Relaxed structures: Fm-3m HoS(100) on Cmcm Gd3NbO7(010)

4 cells of HoS(100) on 1 of Gd3NbO7(010), with [01-1] along [100]; the film is strained by −2.7% and −3.7% in the plane and +0.6% along its normal. The learned potential PET-MAD placed the film on the substrate, for up to three pairs of terminations. DFT then relaxed up to 6 Å on each side of the interface, with the rest of the substrate held and the rest of the film rigid, and the same atoms of each slab alone.

The interface (24 Gd, 20 Ho, 8 Nb, 56 O and 20 S atoms), relaxed in r2SCAN+rVV10:
128
Lattice="7.4295 0 0 0 7.5122 0 0 0 50.4" pbc="T T F"
O 7.335 5.635 7.17
Gd 1.547 5.61 8.43
Gd 5.756 5.65 8.498
O 3.644 5.625 9.198
O 1.539 0.115 9.429
O 1.534 3.604 9.448
O 5.791 0.143 9.528
O 5.805 3.636 9.485
O 7.403 5.635 10.077
Nb 7.361 0.064 10.623
Nb 7.415 3.691 10.612
Gd 3.731 3.886 10.746
Gd 3.456 7.41 10.701
O 7.427 1.883 11.387
O 3.72 1.876 11.797
O 1.428 4.003 12.018
O 5.974 3.968 12.04
O 1.549 7.329 11.987
O 3.734 5.658 12.055
O 6.204 7.237 12.134
Gd 1.722 1.889 13.092
Gd 5.713 1.872 13.091
Gd 1.943 5.657 13.446
Gd 5.481 5.612 13.474
O 0 1.878 14.466
O 0 5.634 14.534
O 2.255 0.239 14.595
O 5.174 0.239 14.595
O 2.255 3.517 14.595
O 5.174 3.517 14.595
O 3.715 5.634 15.202
Gd 0 0 15.899
Nb 3.715 0 15.899
Gd 0 3.756 15.899
Nb 3.715 3.756 15.899
O 3.715 1.878 16.597
O 2.255 3.995 17.204
O 5.174 3.995 17.204
O 2.255 7.274 17.204
O 5.174 7.274 17.204
O 0 1.878 17.265
O 0 5.634 17.333
Gd 1.99 1.878 18.344
Gd 5.439 1.878 18.344
Gd 1.725 5.634 18.726
Gd 5.705 5.634 18.726
O 3.715 1.878 19.738
O 3.715 5.634 19.805
O 1.46 0.239 19.866
O 5.97 0.239 19.866
O 1.46 3.517 19.866
O 5.97 3.517 19.866
O 0 5.634 20.473
Nb 0 0 21.171
Gd 3.715 0 21.171
Nb 0 3.756 21.171
Gd 3.715 3.756 21.171
O 0 1.878 21.868
O 3.715 1.878 22.536
O 1.46 3.995 22.475
O 5.97 3.995 22.475
O 1.46 7.274 22.475
O 5.97 7.274 22.475
O 3.715 5.634 22.604
Gd 1.759 1.858 23.588
Gd 5.659 1.899 23.625
Gd 2 5.609 24.018
Gd 5.425 5.649 24.028
O 0.017 1.924 25.017
O 2.489 3.474 24.977
O 2.195 0.205 25.121
O 5.217 3.56 25.111
O 5.12 0.261 25.164
O 0 5.634 25.259
O 3.697 5.639 25.779
Gd 0.182 0.133 26.312
Gd 7.201 3.662 26.396
Nb 3.658 3.783 26.505
Nb 3.726 7.449 26.565
O 3.688 1.873 27.11
O 2.041 3.888 27.557
O 5.273 3.868 27.661
O 2.09 7.413 27.702
O 7.351 1.861 27.818
O 5.114 7.308 27.839
Gd 1.952 1.921 28.721
Gd 5.354 1.85 28.775
O 3.643 2.501 29.906
S 1.726 0.69 31.646
S 5.534 0.691 31.662
S 1.755 4.48 31.784
S 5.504 4.479 31.794
Ho 3.628 2.594 31.979
Ho 3.63 6.34 32.096
Ho 7.347 2.612 32.178
Ho 7.344 6.327 32.165
Ho 1.763 0.696 34.609
Ho 5.493 0.697 34.611
Ho 1.762 4.458 34.643
Ho 5.494 4.457 34.646
S 3.628 2.579 34.699
S 7.343 2.572 34.735
S 3.628 6.334 34.702
S 7.343 6.334 34.737
S 1.77 0.691 37.394
S 5.485 0.691 37.394
Ho 3.627 2.569 37.394
Ho 7.342 2.569 37.394
S 1.77 4.447 37.394
S 5.485 4.447 37.394
Ho 3.627 6.325 37.394
Ho 7.342 6.325 37.394
S 3.627 2.568 40.108
S 7.342 2.568 40.108
S 3.627 6.325 40.108
S 7.342 6.325 40.108
Ho 1.77 0.69 40.22
Ho 5.485 0.69 40.22
Ho 1.77 4.446 40.22
Ho 5.485 4.446 40.22
Ho 3.627 2.569 42.759
Ho 7.341 2.569 42.759
Ho 3.627 6.325 42.759
Ho 7.341 6.325 42.759
S 1.769 0.692 43.148
S 5.484 0.692 43.148
S 1.769 4.448 43.148
S 5.484 4.448 43.148

The strained slab of Fm-3m HoS(100) alone (20 Ho and 20 S atoms), relaxed in r2SCAN+rVV10:
40
Lattice="7.4295 0 0 0 7.5122 0 0 0 25.6" pbc="T T F"
S 1.761 0.672 7.136
S 5.475 0.672 7.137
S 1.761 4.428 7.136
S 5.475 4.428 7.137
Ho 3.618 2.55 7.557
Ho 7.333 2.55 7.557
Ho 3.618 6.306 7.557
Ho 7.333 6.306 7.557
Ho 1.76 0.672 10.04
Ho 5.475 0.672 10.04
Ho 1.761 4.428 10.04
Ho 5.475 4.428 10.04
S 3.618 2.55 10.133
S 7.333 2.55 10.133
S 3.618 6.306 10.133
S 7.333 6.306 10.133
S 1.76 0.672 12.805
S 5.475 0.672 12.805
Ho 3.618 2.55 12.805
Ho 7.332 2.55 12.805
S 1.76 4.428 12.805
S 5.475 4.428 12.805
Ho 3.618 6.306 12.805
Ho 7.332 6.306 12.805
S 3.617 2.549 15.519
S 7.332 2.549 15.519
S 3.617 6.305 15.519
S 7.332 6.305 15.519
Ho 1.76 0.67 15.631
Ho 5.475 0.67 15.631
Ho 1.76 4.426 15.631
Ho 5.475 4.426 15.631
Ho 3.617 2.55 18.17
Ho 7.332 2.55 18.17
Ho 3.617 6.306 18.17
Ho 7.332 6.306 18.17
S 1.759 0.672 18.559
S 5.474 0.672 18.559
S 1.759 4.428 18.559
S 5.474 4.428 18.559
